Relaxed structures from a DFT study of these cases:
- the reaction Al(Me2amd)* + F* + H(Me2amd)(g) → Al(Me2amd)2* + HF(g) (Me2amd = N,N'-dimethylacetamidinate) at a top Al atom (originally bonded to 5 F) on α-AlF3(11-20)
- the reaction Al(Me2amd)2* + F* → Al vacancy + AlF(Me2amd)2(g) (Me2amd = N,N'-dimethylacetamidinate) at a top Al atom (originally bonded to 5 F) on α-AlF3(11-20)
- the reaction Al* + 3 F* → Al vacancy + AlF3(g) at a top Al atom (originally bonded to 5 F) on α-AlF3(11-20)
- the reaction Al* + 3 F* + 2 H(Me2amd)(g) → Al vacancy + AlF(Me2amd)2(g) + 2 HF(g) (Me2amd = N,N'-dimethylacetamidinate) at a top Al atom (originally bonded to 5 F) on α-AlF3(11-20)
- the vacancy left by removing a top Al atom (originally bonded to 5 F) and 3 F on α-AlF3(11-20)
- the etch reaction AlF3(s) + 2 H(Me2amd)(g) → AlF(Me2amd)2(g) + 2 HF(g) (Me2amd = N,N'-dimethylacetamidinate) of bulk AlF3 (R-3c)
- a top Al atom (originally bonded to 5 F) carrying 1 Me2amd (the surface has 1 F fewer; Me2amd = N,N'-dimethylacetamidinate) on α-AlF3(11-20)
- a top Al atom (originally bonded to 5 F) carrying 2 Me2amd (the surface has 2 F fewer; Me2amd = N,N'-dimethylacetamidinate) on α-AlF3(11-20)

They can include metastable forms and reference structures, such as a clean host or a free molecule. Learned potentials proposed many of the starting structures, and made any amorphous part.

A slab (Al32C8F94H18N4), relaxed in r2SCAN+rVV10 with the first 20 atoms held:
156
Lattice="11.8504 0 0 4.3882 11.694 0 0 0 30" pbc="T T F"
F 0.965 1.328 6.005
F 8.915 1.521 6.021
F 5.028 4.251 6.005
F 12.96 4.435 6.013
F 9.062 7.156 6.022
F 5.164 7.356 6.008
F 13.143 10.1 6.006
F 9.213 10.267 6
F 6.961 2.878 6.901
F 11.018 5.801 6.902
F 15.077 8.724 6.902
F 7.287 11.648 6.902
Al 1.901 1.391 7.354
Al 7.961 1.445 7.357
Al 5.964 4.315 7.354
Al 12.016 4.366 7.356
Al 10.017 7.234 7.358
Al 4.225 7.288 7.354
Al 8.283 10.21 7.353
Al 14.081 10.161 7.354
F 12.881 2.876 7.974
F 5.095 5.802 7.972
F 9.157 8.726 7.972
F 13.209 11.647 7.972
F 6.492 0.762 8.121
F 3.367 2.063 8.124
F 10.553 3.687 8.14
F 7.425 4.992 8.14
F 2.759 6.617 8.126
F 11.486 7.917 8.123
F 6.827 9.534 8.156
F 15.537 10.838 8.156
F 5.38 3.414 8.742
F 12.596 5.265 8.746
F 1.317 0.497 8.756
F 8.545 2.328 8.768
F 9.433 6.352 8.769
F 4.808 8.181 8.757
F 13.496 9.274 8.761
F 8.871 11.099 8.758
F 3.063 4.34 9.189
F 11.183 10.186 9.227
F 10.859 1.416 9.254
F 7.118 7.263 9.254
Al 3.951 2.858 9.65
Al 9.971 2.906 9.676
Al 8.007 5.774 9.676
Al 14.026 5.822 9.651
Al 6.219 8.742 9.691
Al 12.072 8.697 9.655
Al 16.146 11.631 9.691
Al 10.294 11.676 9.653
F 4.935 1.417 10.114
F 8.989 4.34 10.132
F 13.042 7.262 10.117
F 5.257 10.187 10.145
F 7.316 0.594 10.567
F 2.564 2.243 10.587
F 11.362 3.526 10.601
F 6.615 5.154 10.6
F 3.562 6.437 10.588
F 10.661 8.085 10.568
F 7.63 9.373 10.606
F 14.736 11 10.607
F 4.571 3.716 11.099
F 13.407 4.963 11.101
F 0.561 0.779 11.162
F 9.352 2.058 11.167
F 8.625 6.621 11.167
F 5.566 7.9 11.163
F 12.677 9.537 11.155
F 9.688 10.837 11.154
F 6.988 2.883 11.566
F 10.99 5.797 11.567
F 15.038 8.701 11.638
F 7.327 11.672 11.636
Al 7.923 1.438 12.04
Al 10.054 7.242 12.041
Al 1.979 1.441 12.1
Al 5.96 4.286 12.06
Al 12.017 4.393 12.062
Al 4.147 7.238 12.102
Al 14.083 10.148 12.064
Al 8.283 10.226 12.063
F 12.886 2.899 12.51
F 5.091 5.78 12.51
F 9.174 8.734 12.5
F 13.19 11.64 12.5
F 6.504 0.868 12.978
F 10.612 3.798 13.036
F 7.364 4.881 13.036
F 11.473 7.81 12.98
F 6.881 9.647 13.007
F 15.483 10.728 13.01
F 3.34 2.002 13.068
F 2.787 6.677 13.069
F 5.389 3.4 13.469
F 12.587 5.278 13.472
F 1.323 0.588 13.568
F 8.492 2.213 13.59
F 9.484 6.467 13.59
F 4.804 8.09 13.57
F 13.502 9.38 13.625
F 8.863 10.994 13.623
F 10.855 1.42 13.784
F 3.063 4.339 13.805
F 7.121 7.259 13.782
F 11.182 10.186 13.862
Al 5.911 0.018 14.389
Al 9.936 2.876 14.365
Al 8.04 5.804 14.364
Al 6.238 8.743 14.36
Al 12.066 8.662 14.39
Al 16.128 11.632 14.362
Al 3.94 2.993 14.586
Al 2.187 5.685 14.589
F 8.987 4.34 14.807
F 5.257 10.186 14.81
F 4.878 1.421 14.893
F 13.1 7.259 14.893
H 2.839 0.436 15.424
H 3.289 8.242 15.429
N 2.459 2.473 15.717
N 3.669 6.205 15.718
F 6.817 0.11 15.77
F 11.165 8.571 15.774
F 7.031 8.76 15.81
F 15.346 11.62 15.817
F 10.542 2.741 15.895
F 7.434 5.941 15.895
H 6.313 2.716 16.035
N 4.765 4.131 15.958
N 13.216 4.547 15.963
H 11.69 5.987 16.063
C 2.494 1.092 16.218
C 3.635 7.584 16.221
C 1.665 3.323 16.397
C 4.464 5.353 16.396
H 1.507 0.743 16.532
H 4.622 7.933 16.536
C 5.8 3.4 16.708
C 12.186 5.278 16.722
H 3.176 0.956 17.065
H 6.555 4.066 17.114
H 11.418 4.613 17.107
H 2.953 7.72 17.069
H 5.378 2.791 17.516
H 12.612 5.859 17.549
H 12.022 2.339 17.608
H 5.958 6.332 17.612
C 1.121 2.865 17.728
C 5.008 5.808 17.729
H 1.823 2.191 18.211
H 4.306 6.482 18.212
H 12.804 3.71 18.389
H 5.17 4.96 18.388
